Relaxed structures: amorphous Zn45Si30W20Ga5 oxide

A learned potential made each cell by melting and quenching, and DFT then relaxed it at 0 K.

A cell of the glass, with its volume free (Ga2O62Si11W7Zn16), relaxed in r2SCAN+rVV10:
98
Lattice="11.0342 0 0 0 11.0342 0 0 0 11.0342" pbc="T T T"
O 3.301 1.257 0.077
Si 3.949 2.784 0.098
O 6.959 5.426 0.625
W 7.661 7.07 0.587
Zn 10.096 10.519 0.648
O 3.385 5.848 0.706
O 9.778 2.961 0.809
Ga 1.697 0.784 0.866
Ga 4.383 8.388 1.038
O 1.05 10.053 1.042
O 5.01 10.169 1.462
O 3.954 3.452 1.574
Zn 5.312 4.938 1.595
O 0.871 4.596 1.732
O 5.514 7.162 1.796
O 2.814 8.216 2.037
Zn 1.963 6.315 2.057
O 8.182 7.767 2.134
W 10.321 3.887 2.217
O 0.429 7.683 2.289
Si 1.404 9.002 2.265
O 9.89 0.114 2.46
O 1.691 1.649 2.462
Zn 2.415 3.407 2.722
O 9.229 5.266 2.754
O 7.29 10.427 2.876
Si 5.654 10.625 2.876
Zn 9.81 7.265 3.068
O 5.406 1.201 3.158
O 6.254 3.874 3.165
Si 8.541 0.326 3.332
O 7.96 1.862 3.256
O 2.689 5.158 3.544
O 10.6 2.841 3.577
O 1.471 9.863 3.64
Zn 0.522 0.663 3.675
Si 6.451 2.347 3.68
Zn 5.353 7.694 3.682
Zn 7.613 5.003 3.941
O 4.966 9.628 3.946
O 6.854 6.742 4.462
O 3.601 7.424 4.618
Zn 3.114 9.341 4.625
O 9.372 7.846 4.824
O 9.019 0.019 4.855
Si 2.899 5.993 4.914
O 6.38 2.336 5.316
Si 7.848 7.648 5.356
O 0.234 1.002 5.583
O 8.532 4.781 5.616
O 1.44 6.155 5.667
O 7.121 9.052 5.654
O 3.869 5.217 5.976
O 3.056 10.7 5.973
W 9.862 0.436 6.507
O 5.627 10.823 6.596
Si 6.871 2.02 6.821
Zn 9.971 7.973 6.768
O 8.144 7.07 6.868
O 8.072 0.928 6.967
O 3.067 2.143 6.994
Si 6.329 9.416 7.019
W 3.992 0.6 7.144
Zn 3.047 3.938 7.131
O 10.229 9.848 7.063
Zn 4.634 6.591 7.206
W 7.849 5.103 7.276
Si 1.462 6.525 7.277
O 2.502 7.732 7.424
O 5.137 8.414 7.421
O 7.612 3.261 7.544
O 6.131 5.448 7.488
O 5.564 1.852 7.794
O 11.006 6.827 7.805
O 10.41 1.471 8.089
O 1.968 5.168 8.104
O 7.405 9.524 8.231
O 8.802 5.313 8.74
Zn 3.543 8.652 8.688
O 3.563 10.855 8.664
O 4.064 6.347 9.197
Zn 10.451 5.939 9.548
Zn 6.58 1.86 9.612
O 10.857 3.853 9.566
O 8.45 2.115 9.845
W 10.193 2.247 9.766
Si 7.449 9.803 9.839
W 2.752 5.542 10.074
O 6.389 11.005 10.106
O 2.904 3.67 10.159
O 1.206 6.413 10.281
O 8.936 10.067 10.342
O 3.803 8.987 10.483
O 5.419 2.888 10.596
O 6.858 8.404 10.575
Zn 4.538 10.792 10.617
O 0.225 1.079 10.751
O 9.239 6.829 10.871

A cell of the glass, with its volume free (Ga2O63Si11W7Zn17), relaxed in r2SCAN+rVV10:
100
Lattice="11.483 0 0 0 11.483 0 0 0 11.483" pbc="T T T"
O 2.568 6.779 0.021
Zn 7.494 0.028 0.092
Si 7.93 3.229 0.066
Si 0.679 9.772 0.06
Zn 6.273 8.441 0.746
O 7.445 1.875 0.813
O 10.687 1.986 0.888
O 8.395 4.395 1.132
O 5.194 5.25 1.088
O 7.435 9.929 1.267
O 1.692 1.86 1.505
W 0.783 3.405 1.519
Zn 3.387 5.86 1.46
O 0.919 9.909 1.63
O 2.102 4.485 1.929
Zn 1.072 0.161 2.13
Zn 6.829 5.271 2.293
O 6.412 7.245 2.333
Zn 6.573 1.904 2.585
O 4.699 2.424 2.695
Zn 9.215 3.605 2.692
Si 7.809 10.402 2.813
O 11.081 3.525 2.976
O 9.436 10.605 2.972
O 7.009 0.221 3.202
O 3.205 6.684 3.198
O 7.41 3.684 3.374
O 0.143 0.434 3.793
Si 6.489 7.912 3.799
O 7.478 9.16 3.834
O 2.159 2.984 4.211
W 3.928 2.712 4.279
O 2.202 9.093 4.312
Si 10.311 11.044 4.255
O 5.043 8.455 4.399
Zn 0.448 2.239 4.452
W 3.304 7.815 4.539
O 6.916 6.634 4.7
O 4.853 4.183 4.986
O 9.459 0.669 5.139
O 4.199 1.328 5.242
Zn 6.833 3.737 5.186
O 10.619 9.83 5.298
O 6.878 1.9 5.806
O 11.07 2.506 6.106
O 3.003 6.884 6.1
O 7.806 4.961 6.334
Si 7.178 6.508 6.316
Zn 4.228 5.405 6.4
Si 10.154 1.227 6.505
O 8.097 7.711 6.771
Si 11.167 9.923 6.861
O 1.167 9.41 7
O 5.731 6.451 7.052
O 11.003 0.05 7.207
W 7.216 1.205 7.391
O 9.028 1.856 7.482
O 2.144 2.436 7.489
O 5.455 0.371 7.602
Zn 9.172 4.668 7.582
O 7.87 10.932 7.639
O 4.59 3.963 7.694
Zn 0.368 3.083 7.822
Ga 8.212 9.118 7.939
O 10.169 9.134 7.939
Zn 1.816 8.074 8.041
O 10.799 4.542 8.333
O 6.075 9.029 8.457
O 6.803 2.427 8.595
W 3.283 3.112 8.691
Zn 6.295 4.332 8.696
Zn 5.127 7.311 8.716
O 7.846 5.566 8.888
W 5.248 10.617 8.936
O 0.539 7.044 9.072
O 3.303 7.682 9.14
O 3.564 10.401 9.051
O 11.364 2.001 9.414
Ga 10.548 7.993 9.593
O 8.478 8.177 9.57
O 3.985 1.904 9.701
O 2.373 4.303 9.65
O 5.086 5.646 9.784
Si 8.263 6.627 10.05
Zn 10.317 4.449 10.196
Zn 1.372 5.83 10.279
O 5.974 11.199 10.449
O 9.093 0.194 10.462
O 9.125 2.922 10.501
O 9.757 6.298 10.55
W 10.551 1.181 10.746
Si 3.183 8.104 10.738
O 6.647 3.964 10.821
O 2.047 9.258 10.832
O 0.333 11.345 11.011
Si 5.89 5.395 11.134
O 10.881 8.939 11.084
O 7.062 6.607 11.201
O 4.674 8.456 11.24
O 0.323 4.298 11.479

A cell of the glass, with its volume free (Ga2O66Si11W8Zn17), relaxed in r2SCAN+rVV10:
104
Lattice="11.1743 0 0 0 11.1743 0 0 0 11.1743" pbc="T T T"
W 0.969 1.649 0.339
Zn 7.552 1.862 0.325
Zn 4.417 1.516 0.406
Zn 2.528 9.983 0.661
W 7.386 5.4 0.756
O 8.91 4.521 1.023
Ga 5.882 10.171 0.953
O 2.486 1.934 1.277
O 10.705 1.926 1.323
Si 0.116 8.013 1.279
O 7.805 10.14 1.257
O 4.142 10.909 1.297
O 8.04 7.06 1.627
Zn 3.147 7.365 1.575
Zn 4.115 4.666 1.726
O 4.865 2.865 1.843
O 0.069 6.475 1.756
O 1.526 8.649 1.803
O 6.062 5.424 2.023
O 10.077 8.801 2.016
O 2.488 5.609 2.108
O 7.566 1.529 2.154
Zn 10.067 3.508 2.158
W 8.258 8.735 2.264
O 6.065 8.825 2.372
Si 1.01 5.679 2.825
Zn 3.079 0.994 3.027
O 0.228 4.357 3.262
O 3.721 8.133 3.274
Si 5.243 2.833 3.408
O 1.755 10.936 3.498
Si 7.97 1.934 3.633
O 10.204 11.007 3.723
O 9.352 2.714 3.809
Si 5.249 8.431 3.755
O 4.814 1.366 3.925
Zn 2.018 8.779 3.85
O 6.781 3.118 3.983
O 4.748 4.31 3.974
O 8.139 8.892 4.016
O 2.497 2.61 4.142
O 8.209 5.311 4.112
O 1.155 6.638 4.169
O 5.87 6.989 4.268
Si 0.431 10.852 4.445
W 6.466 5.259 4.456
Zn 5.89 0.074 4.822
O 7.658 0.775 4.759
Zn 9.865 4.214 4.871
O 5.338 9.524 4.9
Zn 8.904 10.444 4.962
O 0.661 9.342 5.085
O 2.004 4.741 5.692
Si 1.005 6.043 5.727
O 0.397 0.661 5.773
W 2.69 3.038 5.838
O 10.624 5.566 5.995
O 3.149 1.09 6.181
O 6.477 5.125 6.172
O 4.312 3.341 6.48
O 9.93 2.775 6.556
O 9.335 9.556 6.619
O 3.127 9.595 6.672
Si 0.004 1.761 6.849
O 1.555 7.027 6.802
Zn 1.274 8.868 6.834
O 1.332 2.666 7.085
W 3.399 11.095 7.54
Zn 9.503 5.957 7.551
O 5.169 0.68 7.836
O 7.422 2.185 7.756
O 7.863 7.209 7.751
Zn 5.494 2.679 7.853
W 8.688 8.907 8.128
O 10.502 1.168 8.236
O 7.093 9.781 8.256
W 9.003 2.59 8.407
O 2.004 0.361 8.506
O 9.052 4.357 8.541
Zn 6.343 6.271 8.474
O 10.176 7.469 8.556
O 5.633 4.489 8.73
O 1.046 9.036 8.742
O 4.638 7.235 8.997
O 4.209 9.969 9.156
Zn 0.164 10.718 9.233
Ga 5.965 10.832 9.244
Si 0.409 7.68 9.402
O 9.52 9.86 9.385
O 1.31 6.378 9.562
Zn 3.113 6.145 9.685
O 4.519 2.53 9.945
Si 4.539 8.542 9.939
O 8.842 2.067 10.107
O 0.915 2.712 10.162
Si 5.187 3.975 10.197
O 7.172 6.248 10.406
O 5.915 9 10.665
O 6.209 0.512 10.862
O 4.178 5.043 10.923
O 11.099 8.168 10.89
O 1.046 11.038 11.023
O 6.566 3.78 11.13
O 3.37 8.272 11.062

A cell of the glass, with its volume free (Ga2O62Si11W7Zn16), relaxed in r2SCAN+rVV10:
98
Lattice="10.7785 0 0 0 10.7785 0 0 0 10.7785" pbc="T T T"
O 9.75 6.791 0.019
O 9.528 9.647 0.059
O 7.525 0.831 0.372
O 5.306 2.805 0.637
O 2.583 3.53 0.616
O 4.583 8.175 0.581
Zn 5.774 9.995 0.621
Zn 7.241 2.632 0.78
O 4.967 5.491 0.763
Si 8.505 10.498 0.999
Zn 2.308 5.239 1.332
O 7.431 9.243 1.289
O 9.845 2.647 1.413
W 2.673 8.399 1.529
O 5.065 0.541 1.875
Zn 10.294 7.007 1.878
O 0.511 5.321 2.027
O 0.953 8.538 2.086
O 7.187 4.033 2.202
O 3.05 6.787 2.19
O 9.366 0.329 2.261
W 5.769 5.072 2.389
O 3.372 9.589 2.65
Si 9.991 1.99 2.943
O 6.285 6.623 2.985
O 9.269 8.063 3.026
Zn 7.345 8.269 3.233
Zn 10.552 9.812 3.177
O 4.544 4.261 3.378
W 4.739 0.015 3.528
O 0.426 1.008 3.613
Si 0.399 4.875 3.592
O 5.994 9.54 3.613
O 10.61 3.374 3.692
O 8.589 1.986 3.931
O 3.35 1.178 4.093
O 10.251 6.103 4.162
O 1.865 4.998 4.32
O 5.997 1.254 4.421
Si 9.61 7.611 4.712
Ga 1.684 1.362 4.903
Zn 3.46 4.012 4.921
O 10.488 9.027 4.918
O 8.041 7.828 5.115
O 4.139 9.687 5.199
W 7.551 1.454 5.327
O 6.509 5.484 5.723
O 2.239 7.71 5.781
O 8.373 10.766 5.772
Zn 1.111 6.078 5.906
O 1.605 10.507 5.9
O 2.341 2.71 6.055
O 4.92 3.452 6.233
O 7.57 3.022 6.304
O 10.166 7.046 6.269
W 2.847 9.284 6.339
Zn 7.06 7.101 6.547
Zn 10.211 10.145 6.511
Si 6.383 4.162 6.573
O 0.3 4.431 6.6
O 6.26 0.804 7.017
Zn 4.263 1.811 7.025
O 10.479 1.197 7.088
O 5.747 8.531 7.122
Si 1.586 3.755 7.191
O 3.788 0.016 7.542
O 2.666 4.988 7.532
Si 9.881 7.357 7.801
W 6.048 10.04 8.013
O 2.762 8.65 8.139
O 10.236 8.905 8.111
O 6.362 4.486 8.177
O 8.38 6.876 8.221
Zn 4.436 4.761 8.322
Si 0.388 1.494 8.499
O 1.442 2.747 8.453
O 0.256 6.46 8.57
Zn 2.482 6.819 8.76
O 7.569 9.686 8.779
O 4.123 2.843 8.863
O 1.275 0.204 8.983
O 4.355 6.47 9.256
Ga 3.042 10.246 9.289
Zn 7.668 5.342 9.365
O 5.049 10.098 9.579
O 10.138 1.88 9.71
Zn 0.298 9.549 9.815
Si 0.195 5.956 10.137
O 0.036 4.362 10.238
O 8.308 3.775 10.348
O 6.777 6.885 10.348
Zn 8.249 8.18 10.276
W 3.779 2.495 10.599
Si 9.797 3.166 10.638
O 1.708 6.388 10.571
Si 5.18 6.863 10.59
O 2.175 9.114 10.622
O 3.247 0.809 10.696

A cell of the glass, with its volume free (Ga2O62Si11W7Zn16), relaxed in r2SCAN+rVV10:
98
Lattice="11.0443 0 0 0 11.0443 0 0 0 11.0443" pbc="T T T"
Si 2.411 9.532 0.1
O 3.747 10.376 0.226
W 0.372 1.312 0.554
O 10.987 5.913 0.564
O 0.049 3.061 0.774
O 7.413 2.434 1.096
Zn 5.977 1.048 1.167
O 4.334 2.049 1.344
O 9.224 9.27 1.346
Zn 9.3 6.385 1.438
Zn 1.066 7.087 1.532
O 1.99 8.797 1.521
Zn 7.425 8.827 1.75
O 10.429 0.606 1.839
O 1.908 1.088 1.76
O 8.937 4.421 1.994
O 5.143 7.064 1.977
O 6.434 10.452 2.136
O 7.673 6.985 2.215
Si 3.053 2.151 2.283
Si 7.624 3.534 2.286
O 6.383 4.578 2.35
Zn 10.721 3.892 2.464
O 2.446 3.627 2.552
Si 6.3 6.193 2.601
O 2.451 6.292 2.637
Zn 10.456 9.683 2.639
Zn 3.592 7.878 2.713
O 10.541 7.347 2.918
Zn 2.241 10.52 3.022
O 4.003 9.802 3.123
Si 2.104 4.96 3.45
Si 5.519 10.186 3.467
O 3.199 1.409 3.735
O 7.819 2.664 3.699
O 0.508 5.004 3.75
O 10.679 2.431 3.902
O 0.708 9.973 3.902
O 6.208 6.263 4.276
O 6.204 8.927 4.256
O 5.577 0.49 4.396
W 10.491 6.897 4.712
W 9.228 2.022 4.777
O 2.994 4.859 4.835
O 3.924 7.64 4.817
Si 5.513 7.612 4.948
Si 4.227 1.184 4.963
O 9.353 0.293 5.154
O 9.155 5.784 5.193
O 9.889 8.427 5.404
O 4.529 2.684 5.468
O 0.982 6.811 5.584
Zn 10.955 10.102 5.606
O 3.441 0.183 5.931
Si 3.527 3.862 5.999
Zn 7.403 5.793 5.98
Zn 2.811 6.867 6.15
O 9.282 2.87 6.319
O 6.081 7.366 6.432
O 2.281 3.173 6.761
O 4.479 4.716 6.98
O 6.994 4.372 7.135
O 1.12 10.367 7.089
Si 2.728 10.686 7.277
O 6.395 10.244 7.631
O 5.927 1.868 7.731
O 3.49 9.34 7.719
Ga 6.246 8.407 7.934
O 2.883 6.789 7.977
O 8.018 7.753 7.96
O 0.454 1.853 8.139
W 5.657 3.607 8.092
Zn 9.743 2.67 8.191
O 2.853 0.776 8.426
W 2.034 2.736 8.638
O 10.539 6.392 8.715
O 8.206 1.544 8.843
Si 3.484 8.032 8.754
O 3.858 3.161 8.877
Zn 0.428 10.904 8.865
W 6.835 0.391 8.953
W 9.382 7.678 9.12
O 1.278 4.272 9.181
O 5.06 7.934 9.187
O 10.187 9.293 9.215
O 9.446 3.948 9.592
O 6.311 3.95 9.702
O 2.506 8.353 10.025
O 7.602 10.202 10.016
Ga 10.871 4.986 10.055
O 10.236 0.895 10.224
O 5.671 0.984 10.206
O 1.953 2.019 10.413
Zn 3.684 1.043 10.466
Zn 7.967 3.203 10.46
O 8.672 7.231 10.65
O 1.135 10.517 10.75
Zn 9.364 10.31 10.857

A cell of the glass, with its volume free (Ga2O66Si11W8Zn17), relaxed in r2SCAN+rVV10:
104
Lattice="11.2256 0 0 0 11.2256 0 0 0 11.2256" pbc="T T T"
Zn 0.872 2.325 0.082
W 8.595 2.77 0.166
O 1.69 4.097 0.339
O 11.172 6.637 0.271
Ga 0.067 8.442 0.318
O 3.989 10.654 0.307
Si 3.36 0.926 0.466
O 3.301 6.794 0.544
O 7.893 7.891 0.453
O 6.723 11.074 0.504
O 10.265 2.393 0.586
Zn 3.484 8.684 0.707
O 5.167 3.952 0.918
O 1.904 1.019 1.114
W 4.673 5.641 1.254
O 4.546 1.294 1.633
O 7.587 2.368 1.565
O 5.154 9.077 1.724
W 5.491 10.857 1.718
O 10.936 8.867 2.035
Zn 7.865 7.022 2.179
O 5.945 6.373 2.341
O 11.17 4.596 2.489
O 3.47 5.163 2.511
Zn 4.381 3.094 2.716
O 8.594 5.394 2.72
Zn 7.522 3.674 3.046
Zn 1.731 4.395 2.966
O 0.32 0.09 3.096
Ga 2.017 0.96 3.232
O 2.592 2.675 3.163
O 9.095 10.463 3.251
O 6.477 10.901 3.287
Si 9.925 4.736 3.434
O 3.24 10.698 3.359
Zn 5.422 7.902 3.469
O 7.277 8.422 3.453
W 10.875 9.741 3.612
Si 7.71 9.926 3.83
O 5.872 3.421 3.878
O 9.249 3.337 3.956
O 3.751 8.123 4.103
O 1.314 9.106 4.254
O 9.837 8.25 4.407
Si 2.94 9.459 4.435
O 1.743 5.628 4.556
O 10.266 5.622 4.809
O 1.649 0.96 5.153
O 4.732 1.658 5.424
Si 5.688 2.914 5.438
Si 9.67 7.022 5.431
O 7.757 10.103 5.447
O 10.732 10.505 5.592
Zn 9.046 2.87 5.784
Si 0.31 0.667 6.016
O 3.288 9.884 5.988
Zn 3.404 0.605 6.089
O 7.139 2.577 6.091
W 1.198 6.068 6.149
O 5.071 4.22 6.249
O 8.277 6.818 6.166
O 10.636 1.941 6.35
O 10.944 7.292 6.484
O 2.475 7.088 6.762
O 0.991 4.58 7.083
Zn 3.993 8.316 7.195
O 5.896 9 7.198
Zn 10.943 9.256 7.209
W 7.46 9.814 7.218
O 0.901 0.158 7.462
Zn 8.302 5.485 7.51
O 9.085 3.746 7.592
Si 5.095 4.842 7.741
O 7.418 0.254 7.778
O 4.727 6.385 7.901
O 8.996 9.046 7.879
O 3.082 1.529 8.005
Zn 10.952 3.297 8.001
Zn 7.381 2.643 8.072
O 6.631 4.593 8.343
O 0.813 8.826 8.637
Si 1.666 0.922 8.651
O 4.132 3.893 8.704
O 5.643 1.722 8.936
Si 4.162 2.313 9.025
O 3.485 8.701 9.146
O 8.29 6.773 9.211
O 0.766 2.068 9.314
O 2.024 6.053 9.444
Si 2.03 9.332 9.5
O 7.104 9.565 9.518
O 10.879 4.544 9.626
Zn 3.874 6.783 9.646
O 2.126 10.974 9.645
Zn 6.731 0.343 9.775
O 8.111 1.817 9.928
W 8.368 8.37 10.047
Zn 6.971 5.427 10.095
O 3.525 1.986 10.492
O 9.959 9.122 10.455
W 0.877 5.361 10.581
O 5.445 6.236 10.771
O 8.331 4.494 11.049
O 1.733 8.981 11.103
